Relaxed structures from a DFT study of Cl on Si's site in Si (Fd-3m)

They can include metastable forms and reference structures, such as a clean host or a free molecule. Learned potentials proposed many of the starting structures, and made any amorphous part.

A periodic cell (ClSi255, charge +1), relaxed in DD-r2SCAN (8.5% exact exchange):
256
Lattice="-10.8755 10.8755 10.8755 10.8755 -10.8755 10.8755 10.8755 10.8755 -10.8755" pbc="T T T"
Si 8.146 8.153 -5.442
Si 5.434 10.874 -5.435
Si 9.511 4.075 -4.074
Si 14.948 4.076 -4.076
Si 6.793 6.793 -4.074
Si 4.076 9.516 -4.075
Si 6.794 12.23 -4.076
Si 12.198 6.748 -4.014
Si 9.466 9.479 -4.014
Si 10.875 2.717 -2.716
Si 16.314 2.719 -2.718
Si 8.154 5.436 -2.715
Si 13.603 5.411 -2.684
Si 5.435 8.157 -2.716
Si 10.87 8.151 -2.673
Si 2.718 10.876 -2.717
Si 8.129 10.885 -2.684
Si 5.437 13.595 -2.718
Si 9.515 1.358 -1.359
Si 14.953 1.36 -1.358
Si 6.793 4.075 -1.357
Si 4.076 6.797 -1.359
Si 1.359 9.516 -1.359
Si 4.078 12.235 -1.358
Si 12.228 4.062 -1.338
Si 9.503 6.785 -1.335
Si 6.78 9.51 -1.338
Si 10.875 0 0
Si 2.719 2.743 -0.032
Si 8.156 2.717 0.001
Si 13.597 2.71 0.011
Si 0.002 5.437 -0.003
Si 5.435 5.437 0.001
Si 10.875 5.431 0.015
Si 2.718 8.157 0
Si 8.149 8.157 0.015
Si 0 10.875 0
Si 5.428 10.879 0.011
Si 2.716 13.596 -0.003
Si 1.341 1.392 1.307
Si 1.376 17.64 1.307
Si 14.953 -1.359 1.358
Si 6.794 1.356 1.357
Si 12.233 1.354 1.364
Si 17.675 1.358 1.357
Si -1.359 4.075 1.357
Si 4.074 4.076 1.357
Si 9.513 4.073 1.367
Si 14.956 4.074 1.365
Si 1.358 6.797 1.358
Si 6.791 6.794 1.367
Si 12.234 6.793 1.37
Si -1.355 9.518 1.364
Si 4.072 9.515 1.364
Si 9.511 9.516 1.37
Si 1.359 12.235 1.358
Si 6.792 12.238 1.365
Si -1.357 14.956 1.358
Si 4.077 14.957 1.357
Si 2.91 0.192 2.492
Si -0.192 18.841 2.492
Si 5.442 -2.704 2.715
Si 10.874 -2.716 2.719
Si 8.159 0.003 2.715
Si 13.595 -0.003 2.719
Si 19.027 -0.015 2.715
Si 0.015 2.724 2.715
Si 5.454 2.735 2.717
Si 10.875 2.715 2.722
Si 16.317 2.712 2.721
Si -2.713 5.433 2.721
Si 2.721 5.441 2.715
Si 8.163 5.445 2.72
Si 13.597 5.433 2.724
Si 0.002 8.156 2.719
Si 5.434 8.157 2.722
Si 10.877 8.158 2.724
Si -2.716 10.875 2.722
Si 2.715 10.876 2.719
Si 8.151 10.879 2.724
Si -0.003 13.592 2.715
Si 5.43 13.599 2.721
Si 2.703 16.308 2.715
Si 4.054 -4.054 4.054
Si 9.515 -4.075 4.077
Si 14.953 -4.076 4.081
Si 6.805 -1.357 4.079
Si 12.234 -1.359 4.076
Si 17.664 -1.362 4.079
Si -1.336 1.336 4.054
Si 4.099 1.381 4.084
Si 9.516 1.358 4.081
Si 14.954 1.357 4.077
Si -4.063 4.062 4.076
Si 1.361 4.087 4.079
Si 6.809 4.09 4.079
Si 12.235 4.075 4.08
Si -1.357 6.797 4.077
Si 4.076 6.797 4.081
Si 9.519 6.8 4.081
Si -4.075 9.516 4.08
Si 1.359 9.516 4.076
Si 6.793 9.517 4.08
Si -1.358 12.235 4.081
Si 4.075 12.235 4.077
Si 1.357 14.946 4.079
Si -1.382 17.651 4.084
Cl 1.359 -1.359 4.593
Si 5.417 -5.418 5.448
Si 10.874 -5.433 5.436
Si 8.159 -2.717 5.44
Si 13.594 -2.714 5.435
Si 5.448 0.004 5.434
Si 10.875 -0.005 5.435
Si -2.699 2.699 5.448
Si 2.722 2.729 5.434
Si 8.157 2.72 5.436
Si 13.595 2.715 5.436
Si -5.426 5.426 5.437
Si 0.001 5.441 5.44
Si 5.438 5.439 5.436
Si 10.875 5.436 5.436
Si -2.715 8.156 5.436
Si 2.713 8.157 5.435
Si 8.154 8.157 5.436
Si -5.436 10.875 5.436
Si 0.005 10.876 5.435
Si 5.433 10.877 5.436
Si -2.721 13.593 5.436
Si 2.717 13.591 5.44
Si -0.004 16.303 5.434
Si 2.836 -2.836 5.66
Si -0.118 0.117 5.66
Si 9.512 -6.792 6.792
Si 14.953 -6.796 6.795
Si 6.799 -4.073 6.8
Si 12.233 -4.069 6.79
Si 9.517 -1.359 6.8
Si 6.8 1.364 6.802
Si 12.236 1.351 6.79
Si -1.355 4.081 6.8
Si 4.082 4.081 6.802
Si 9.516 4.077 6.795
Si 14.957 4.074 6.792
Si -4.074 6.794 6.792
Si 1.359 6.799 6.8
Si 6.795 6.798 6.795
Si 12.236 6.795 6.792
Si -1.351 9.515 6.79
Si 4.069 9.517 6.79
Si 9.513 9.518 6.792
Si -4.077 12.234 6.795
Si 1.358 12.234 6.8
Si 6.792 12.238 6.792
Si 4.127 -1.323 6.862
Si 1.395 1.409 6.862
Si 13.595 -5.425 8.143
Si 10.874 2.706 8.143
Si 13.595 5.432 8.147
Si -5.433 8.155 8.147
Si 5.424 8.155 8.143
Si 10.873 8.155 8.146
Si -2.706 10.877 8.143
Si 8.15 10.877 8.147
Si 8.156 -5.439 8.158
Si 5.464 -2.728 8.192
Si 10.876 -2.719 8.158
Si 2.723 0.005 8.202
Si 8.158 0 8.159
Si -0.01 2.746 8.192
Si 5.439 2.721 8.161
Si -2.72 5.438 8.158
Si 2.718 5.44 8.159
Si 8.155 5.437 8.152
Si -0.001 8.157 8.158
Si 2.718 10.875 8.158
Si -5.438 13.595 8.152
Si 6.797 -6.797 9.517
Si 12.232 -6.778 9.492
Si 4.08 -4.081 9.533
Si 9.515 -4.078 9.518
Si 1.359 -1.359 9.546
Si 6.813 -1.353 9.537
Si -1.362 1.362 9.533
Si 4.09 1.372 9.54
Si 9.517 1.36 9.516
Si -4.079 4.078 9.517
Si 1.365 4.095 9.537
Si 6.8 4.081 9.519
Si 12.236 4.059 9.492
Si -6.793 6.792 9.501
Si -1.36 6.797 9.518
Si 4.078 6.799 9.516
Si 9.516 6.798 9.508
Si -4.06 9.514 9.492
Si 1.359 9.516 9.517
Si 6.777 9.518 9.492
Si -6.798 12.235 9.508
Si 10.875 5.414 10.843
Si -8.155 8.155 10.848
Si 8.132 8.156 10.843
Si -5.415 10.876 10.843
Si 8.159 -8.159 10.873
Si 5.442 -5.443 10.885
Si 2.723 -2.723 10.893
Si 8.165 -2.722 10.887
Si -0.005 0.004 10.893
Si 5.444 0 10.89
Si -2.725 2.724 10.885
Si 2.718 2.725 10.89
Si 8.158 2.719 10.876
Si -5.441 5.441 10.873
Si -0.004 5.447 10.887
Si 5.438 5.44 10.876
Si -2.721 8.159 10.873
Si 2.718 8.157 10.875
Si 5.438 10.873 10.873
Si 6.801 -4.081 12.241
Si 4.082 -1.359 12.246
Si 1.359 1.363 12.246
Si 6.802 1.362 12.242
Si -1.363 4.082 12.241
Si 4.08 4.084 12.242
Si -4.082 6.798 12.232
Si 1.36 6.803 12.24
Si 6.799 6.8 12.233
Si -6.766 9.499 12.183
Si -1.36 9.516 12.233
Si 9.483 9.534 12.183
Si 5.442 -2.722 13.6
Si 2.717 -0.002 13.6
Si -0.004 2.724 13.6
Si 5.43 2.712 13.596
Si -2.724 5.444 13.596
Si 2.718 5.441 13.598
Si 8.14 5.421 13.593
Si 5.434 8.154 13.591
Si 4.085 -4.086 14.956
Si 1.359 -1.359 14.957
Si -1.368 1.367 14.956
Si 4.075 1.356 14.956
Si -4.095 4.094 14.952
Si 1.358 4.082 14.956
Si 6.785 4.066 14.955
Si 2.722 -2.723 16.311
Si -0.005 0.004 16.311
Si -2.732 2.731 16.312
Si 2.718 2.721 16.312
Si 5.436 5.436 16.312
Si 4.08 -1.361 17.668
Si 1.357 1.362 17.668
Si 2.72 0.002 19.021
Si -0.002 2.724 19.022
Si 1.359 -1.359 20.373
Si -1.365 1.364 20.376
Si -0.003 0.002 21.724

A periodic cell (ClSi255, net moment 1 μB), relaxed in DD-r2SCAN (8.5% exact exchange):
256
Lattice="-10.8755 10.8755 10.8755 10.8755 -10.8755 10.8755 10.8755 10.8755 -10.8755" pbc="T T T"
Si 9.516 9.516 -9.515
Si 10.88 8.162 -8.157
Si 8.156 10.875 -8.155
Si 9.525 6.807 -6.796
Si 6.797 9.516 -6.797
Si 10.874 5.438 -5.438
Si 8.156 8.156 -5.437
Si 13.592 8.156 -5.439
Si 10.874 10.875 -5.437
Si 4.071 4.102 -4.055
Si 6.794 6.795 -4.08
Si 12.233 6.797 -4.078
Si 4.078 9.516 -4.079
Si 9.513 9.517 -4.078
Si 6.787 12.235 -4.087
Si 4.077 14.954 -4.076
Si 10.874 2.719 -2.718
Si 8.155 5.437 -2.719
Si 13.592 5.419 -2.737
Si 2.719 5.459 -2.697
Si 5.436 8.157 -2.718
Si 10.873 8.158 -2.717
Si 2.719 10.877 -2.719
Si 8.141 10.877 -2.732
Si 5.438 13.595 -2.719
Si 2.718 16.299 -2.703
Si 4.08 1.36 -1.357
Si 14.951 1.358 -1.358
Si 20.388 1.357 -1.355
Si 1.362 4.081 -1.355
Si 6.794 4.077 -1.361
Si 12.233 4.078 -1.359
Si 17.678 4.068 -1.365
Si 9.514 6.798 -1.358
Si 14.968 6.763 -1.393
Si 1.361 9.518 -1.359
Si 6.795 9.517 -1.362
Si 4.078 12.235 -1.359
Si 9.502 12.229 -1.375
Si 4.078 17.67 -1.357
Si 1.358 20.389 -1.357
Si 9.525 1.36 -1.35
Si 4.078 6.811 -1.346
Si 1.359 14.945 -1.349
Si 13.591 8.104 -0.052
Si 0 -0.001 0.001
Si 5.438 -0.001 0.001
Si 10.88 0 0.005
Si 16.304 0.001 0.009
Si 2.72 2.718 0.001
Si 8.156 2.719 0
Si 13.592 2.718 -0.001
Si 19.034 2.715 0.004
Si 0.005 5.435 0.003
Si 5.436 5.438 0
Si 10.873 5.439 0.001
Si 16.32 5.422 -0.007
Si 2.718 8.166 0.009
Si 8.153 8.157 0
Si 0.002 10.877 -0.001
Si 5.437 10.875 -0.001
Si 10.851 10.867 -0.017
Si 2.719 13.589 0.006
Si -0.001 16.313 0
Si 4.074 -1.355 1.359
Si 9.516 -1.359 1.36
Si 14.949 -1.36 1.364
Si 1.362 1.356 1.359
Si 6.797 1.36 1.359
Si 12.236 1.36 1.363
Si 17.671 1.358 1.362
Si -1.345 4.064 1.359
Si 4.078 4.078 1.36
Si 9.513 4.078 1.36
Si 14.956 4.073 1.357
Si 1.361 6.798 1.362
Si 6.795 6.794 1.36
Si 12.239 6.793 1.363
Si -1.354 9.513 1.357
Si 4.079 9.521 1.364
Si 9.507 9.518 1.362
Si 1.359 12.234 1.363
Si 6.795 12.237 1.357
Si -1.36 14.956 1.36
Si 4.077 14.954 1.36
Si 1.359 17.673 1.36
Si 5.428 -2.71 2.72
Si 10.875 -2.718 2.718
Si 16.314 -2.718 2.719
Si 2.718 0.001 2.72
Si 8.156 0.001 2.718
Si 13.593 0 2.72
Si 0.008 2.71 2.721
Si 5.432 2.714 2.719
Si 10.874 2.719 2.718
Si 16.314 2.717 2.721
Si -2.694 5.413 2.723
Si 2.719 5.437 2.72
Si 8.141 5.424 2.72
Si 13.595 5.429 2.717
Si 10.851 8.139 2.711
Si 0.002 8.156 2.721
Si 5.437 8.156 2.719
Si -2.71 10.873 2.717
Si 2.719 10.877 2.72
Si 8.148 10.876 2.72
Si -0.001 13.596 2.719
Si 5.437 13.594 2.718
Si -2.705 16.329 2.72
Si 2.717 16.313 2.718
Si 4.076 -4.077 4.077
Si 9.512 -4.074 4.076
Si 14.956 -4.077 4.079
Si 1.36 -1.356 4.079
Si 6.796 -1.357 4.077
Si 12.238 -1.36 4.075
Si -1.36 1.359 4.079
Si 4.075 1.358 4.079
Si 9.515 1.36 4.078
Si 14.95 1.36 4.077
Si -4.078 4.077 4.08
Si 1.36 4.078 4.079
Si 6.787 4.07 4.079
Si 12.233 4.076 4.08
Si -1.358 6.797 4.08
Si 4.078 6.797 4.079
Si 9.502 6.782 4.072
Si 14.951 6.793 4.071
Si 1.359 9.519 4.077
Si 6.795 9.513 4.08
Si -1.358 12.236 4.08
Si 4.079 12.233 4.077
Si 9.499 12.237 4.081
Si -4.063 14.969 4.073
Si 1.358 14.954 4.078
Si 12.043 9.359 4.27
Si 10.871 -5.428 5.442
Si 8.158 -2.716 5.434
Si 13.595 -2.718 5.437
Si 5.438 0.002 5.436
Si 10.884 0.002 5.429
Si 16.308 0 5.433
Si -2.72 2.718 5.439
Si 2.719 2.72 5.439
Si 8.156 2.72 5.437
Si 13.595 2.72 5.439
Si -5.439 5.439 5.439
Si 0.001 5.438 5.439
Si 5.438 5.438 5.439
Si 10.877 5.441 5.436
Si -2.72 8.157 5.439
Si 2.719 8.162 5.433
Si 8.16 8.159 5.437
Si -0.001 10.875 5.439
Si 5.437 10.874 5.438
Si -2.722 13.592 5.436
Si 2.717 13.588 5.432
Si 8.148 13.598 5.441
Si 5.434 16.311 5.433
Si 13.6 8.135 5.463
Si -5.416 10.862 5.465
Si 10.833 10.898 5.478
Si 9.516 -6.798 6.796
Si 6.802 -4.084 6.787
Si 12.238 -4.074 6.8
Si 4.081 -1.362 6.792
Si 9.531 -1.36 6.783
Si 1.357 1.361 6.795
Si 6.797 1.361 6.796
Si 12.235 1.36 6.797
Si -1.359 4.077 6.799
Si 4.077 4.081 6.798
Si 9.517 4.08 6.796
Si -4.08 6.798 6.798
Si 1.359 6.807 6.788
Si 6.798 6.799 6.796
Si 12.24 6.78 6.814
Si -6.801 9.515 6.804
Si -1.36 9.517 6.8
Si 4.077 9.517 6.797
Si 9.491 9.523 6.823
Si -4.063 12.229 6.813
Si 1.358 12.235 6.798
Si 6.793 12.232 6.8
Si 4.078 14.943 6.786
Si -1.362 14.953 6.796
Si 5.445 -2.726 8.142
Si 2.72 -0.002 8.148
Si 8.181 0.003 8.132
Si 2.718 5.454 8.142
Si 10.871 -8.153 8.166
Si 8.158 -5.44 8.155
Si 10.88 -2.716 8.154
Si 0.001 2.717 8.16
Si 5.436 2.72 8.159
Si 10.876 2.72 8.157
Si -2.719 5.437 8.158
Si 8.157 5.439 8.156
Si -5.438 8.156 8.16
Si -0.001 8.156 8.157
Si 5.437 8.158 8.157
Si 10.876 8.158 8.154
Si -8.158 10.876 8.163
Si -2.705 10.876 8.172
Si 2.717 10.875 8.157
Si 8.135 10.875 8.179
Si -5.441 13.593 8.153
Si 5.434 13.59 8.155
Si 9.528 -4.085 9.51
Si 1.364 -1.356 9.512
Si 6.842 -1.376 9.472
Si 4.075 1.352 9.513
Si 9.518 1.361 9.516
Si -4.077 4.077 9.518
Si 1.365 4.095 9.499
Si 6.796 4.079 9.517
Si -1.359 6.796 9.518
Si 4.078 6.799 9.513
Si 9.517 6.799 9.515
Si -4.076 9.516 9.518
Si 1.358 9.516 9.516
Si 6.783 9.516 9.53
Si 5.501 -0.003 10.81
Si 8.174 -2.727 10.867
Si -2.715 2.718 10.878
Si 2.724 2.744 10.854
Si 8.156 2.72 10.876
Si -5.438 5.438 10.877
Si 0.001 5.435 10.877
Si 5.437 5.441 10.875
Si -8.157 8.156 10.876
Si -2.72 8.157 10.877
Si 2.719 8.157 10.875
Si 8.156 8.158 10.876
Si 4.275 -1.548 12.046
Si 1.168 1.551 12.079
Si 6.842 -4.122 12.219
Si 6.801 1.351 12.235
Si -1.384 4.104 12.242
Si 4.074 4.085 12.234
Si -4.093 6.811 12.235
Si 1.358 6.799 12.233
Si 6.799 6.799 12.235
Cl 3.123 -0.283 13.312
Si 5.501 -2.785 13.591
Si 5.459 2.746 13.581
Si -0.043 2.759 13.617
Si 2.717 5.444 13.595
Si -2.741 5.46 13.594
Si 6.801 -1.36 14.945
Si -4.082 4.081 14.951
Si 1.352 4.095 14.956
Si 4.256 1.573 15.167
Si 5.435 5.434 16.312
Si 2.687 2.761 16.355
Si 1.352 1.362 17.689

A periodic cell (ClSi255, charge +2, net moment 1 μB), relaxed in r2SCAN:
256
Lattice="-10.8885 10.8885 10.8885 10.8885 -10.8885 10.8885 10.8885 10.8885 -10.8885" pbc="T T T"
Si 10.885 10.889 -10.88
Si 9.524 9.525 -9.524
Si 8.164 10.887 -8.166
Si 6.803 9.528 -6.805
Si 12.246 9.525 -6.809
Si 9.525 12.249 -6.808
Si 6.805 14.967 -6.806
Si 13.607 8.164 -5.451
Si 10.885 10.886 -5.451
Si 16.329 5.445 -5.445
Si 8.162 8.164 -5.448
Si 8.166 13.608 -5.445
Si 5.451 16.324 -5.436
Si 4.093 4.102 -4.06
Si 9.528 4.085 -4.081
Si 6.806 6.807 -4.081
Si 12.248 6.802 -4.092
Si 4.083 9.529 -4.081
Si 9.524 9.527 -4.092
Si 6.798 12.252 -4.09
Si 4.081 14.967 -4.081
Si 5.444 2.722 -2.71
Si 16.329 2.721 -2.721
Si 8.164 5.443 -2.723
Si 13.602 5.431 -2.737
Si 2.716 5.455 -2.709
Si 5.442 8.165 -2.722
Si 10.88 8.158 -2.736
Si 2.721 10.889 -2.722
Si 8.153 10.881 -2.737
Si 5.443 13.608 -2.721
Si 2.727 16.323 -2.709
Si 9.532 1.364 -1.355
Si 14.971 1.359 -1.361
Si 20.412 1.36 -1.351
Si 1.362 4.087 -1.351
Si 6.808 4.086 -1.355
Si 12.25 4.08 -1.362
Si 17.694 4.079 -1.363
Si 4.085 6.81 -1.354
Si 9.526 6.805 -1.363
Si 14.985 6.784 -1.387
Si 1.363 9.528 -1.361
Si 6.801 9.528 -1.362
Si 4.08 12.249 -1.361
Si 9.506 12.263 -1.387
Si 1.358 14.967 -1.355
Si 6.8 14.973 -1.363
Si 4.081 17.69 -1.351
Si 4.086 1.365 -1.347
Si 1.357 20.412 -1.347
Si 5.446 0 0.008
Si 10.89 -0.001 0.002
Si 16.33 0.001 0.002
Si 2.721 2.725 0.008
Si 8.166 2.722 0.003
Si 13.608 2.718 -0.002
Si 19.051 2.722 0.005
Si -0.001 5.447 0.006
Si 5.444 5.445 0.003
Si 10.883 5.439 -0.005
Si 16.331 5.437 0
Si 13.576 8.133 -0.041
Si 2.721 8.169 0.002
Si 8.161 8.162 -0.005
Si 0.004 10.89 -0.002
Si 5.439 10.887 -0.002
Si 10.854 10.854 -0.041
Si 2.722 13.608 0.002
Si 8.158 13.61 0
Si -0.001 16.332 0.003
Si 5.444 16.33 0.005
Si 2.722 19.052 0.008
Si 4.081 -1.36 1.364
Si 9.528 -1.359 1.363
Si 14.97 -1.36 1.362
Si 1.362 1.36 1.364
Si 6.807 1.363 1.365
Si 12.25 1.36 1.362
Si 17.692 1.359 1.363
Si -1.355 4.077 1.359
Si 4.085 4.086 1.365
Si 9.529 4.082 1.363
Si 14.974 4.073 1.358
Si 1.363 6.806 1.363
Si 6.804 6.807 1.363
Si 12.256 6.784 1.363
Si -1.352 9.525 1.358
Si 4.081 9.528 1.362
Si 9.506 9.534 1.363
Si 1.362 12.249 1.362
Si 6.795 12.252 1.358
Si -1.361 14.97 1.363
Si 4.08 14.971 1.363
Si 1.358 17.691 1.365
Si 5.441 -2.719 2.724
Si 10.887 -2.717 2.724
Si 16.332 -2.719 2.721
Si 2.722 0 2.724
Si 8.167 0.001 2.723
Si 13.61 0 2.722
Si 0.002 2.72 2.724
Si 5.449 2.727 2.722
Si 10.888 2.719 2.721
Si 16.333 2.718 2.724
Si -2.709 5.43 2.73
Si 2.723 5.446 2.723
Si 13.612 5.426 2.724
Si 8.173 5.452 2.719
Si 0.004 8.166 2.724
Si 5.441 8.166 2.721
Si 10.892 8.17 2.692
Si -2.704 10.887 2.724
Si 2.721 10.888 2.722
Si 8.147 10.89 2.724
Si 0.003 13.611 2.721
Si 5.439 13.611 2.724
Si 2.72 16.331 2.723
Si -0.006 19.05 2.722
Si 9.526 -4.078 4.082
Si 14.973 -4.074 4.087
Si 6.806 -1.36 4.08
Si 12.251 -1.36 4.083
Si 4.085 1.364 4.08
Si 9.528 1.36 4.083
Si 14.969 1.36 4.083
Si 1.361 4.085 4.08
Si 6.811 4.09 4.084
Si 12.247 4.074 4.087
Si -1.357 6.805 4.082
Si 4.082 6.807 4.083
Si 9.534 6.812 4.096
Si 14.971 6.781 4.083
Si -4.059 9.528 4.083
Si 1.362 9.529 4.083
Si 6.796 9.526 4.087
Si 4.081 12.248 4.083
Si 9.503 12.249 4.084
Si -1.353 12.251 4.087
Si -4.091 14.965 4.096
Si 1.361 14.971 4.083
Si 6.8 14.972 4.082
Si -1.368 17.687 4.084
Si 4.082 17.692 4.08
Si 12.124 9.402 4.265
Si 16.328 -5.44 5.445
Si 8.165 -2.719 5.443
Si 13.609 -2.718 5.447
Si 5.446 0.003 5.437
Si 10.891 0.002 5.442
Si 16.329 -0.002 5.442
Si 2.724 2.725 5.437
Si 8.17 2.725 5.44
Si 13.611 2.718 5.447
Si 0.002 5.444 5.443
Si 5.446 5.448 5.44
Si 10.891 5.44 5.445
Si 2.724 8.17 5.442
Si 8.161 8.17 5.445
Si 0.004 10.888 5.447
Si 5.439 10.889 5.447
Si -2.718 13.607 5.445
Si 2.719 13.607 5.442
Si -0.003 16.329 5.44
Si 10.88 -5.435 5.453
Si -2.714 8.159 5.453
Si -5.408 10.851 5.489
Si 8.157 13.618 5.453
Si 9.525 -6.803 6.809
Si 6.808 -4.086 6.799
Si 12.251 -4.079 6.808
Si 4.085 -1.364 6.79
Si 9.534 -1.364 6.799
Si 1.358 1.364 6.79
Si 6.808 1.362 6.797
Si 12.249 1.359 6.807
Si -1.365 4.086 6.799
Si 4.083 4.086 6.797
Si 9.525 4.082 6.807
Si -4.082 6.803 6.809
Si 1.358 6.812 6.799
Si 6.803 6.804 6.807
Si 12.238 6.787 6.828
Si -6.804 9.525 6.843
Si -1.357 9.529 6.808
Si 4.081 9.527 6.807
Si 9.508 9.517 6.828
Si 1.362 12.25 6.807
Si 6.8 12.248 6.808
Si -4.065 12.261 6.828
Si 4.085 14.965 6.799
Si 2.721 0 8.141
Si 10.877 -8.156 8.185
Si 8.163 -5.441 8.17
Si 5.443 -2.722 8.154
Si 10.889 -2.719 8.168
Si 8.179 0.008 8.152
Si 0 2.722 8.154
Si 5.452 2.73 8.153
Si 10.89 2.723 8.166
Si -2.72 5.441 8.17
Si 8.167 5.446 8.166
Si 2.729 5.457 8.152
Si -5.435 8.156 8.185
Si 0.002 8.167 8.168
Si 5.445 8.168 8.166
Si 10.888 8.166 8.178
Si -8.167 10.889 8.193
Si -2.713 10.883 8.18
Si 2.722 10.889 8.167
Si 8.156 10.894 8.18
Si -0.002 13.609 8.166
Si 9.531 -4.085 9.525
Si 1.362 -1.36 9.494
Si 6.826 -1.375 9.501
Si 4.082 1.36 9.494
Si 9.53 1.36 9.526
Si 1.347 4.104 9.501
Si 6.805 4.084 9.526
Si -1.363 6.81 9.525
Si 4.082 6.809 9.526
Si 9.524 6.802 9.533
Si -4.08 9.529 9.537
Si 1.361 9.53 9.527
Si 6.8 9.525 9.534
Si 5.477 0.034 10.848
Si 2.756 2.755 10.848
Si 8.173 -2.721 10.888
Si 8.171 2.727 10.883
Si 5.448 5.449 10.883
Si 0 5.452 10.888
Si -2.72 8.166 10.894
Si 2.723 8.171 10.887
Si 8.165 8.166 10.891
Si 4.323 -1.602 12.005
Si 1.12 1.602 12.005
Si 6.829 -4.107 12.237
Si -1.386 4.107 12.237
Si -4.09 6.812 12.248
Si 1.358 6.815 12.247
Si 6.826 1.354 12.252
Si 4.076 4.105 12.252
Si 6.803 6.806 12.252
Si 5.482 -2.76 13.642
Si 5.44 2.719 13.58
Si -0.039 2.76 13.642
Si 8.158 5.437 13.607
Si -2.737 5.458 13.618
Si 2.72 5.463 13.612
Cl 2.717 -0.003 13.93
Si 1.361 4.108 14.972
Si 4.21 1.489 15.156
Si 2.758 -2.758 16.378
Si -0.037 0.037 16.378
Si 2.684 2.759 16.378
Si 1.358 1.363 17.732
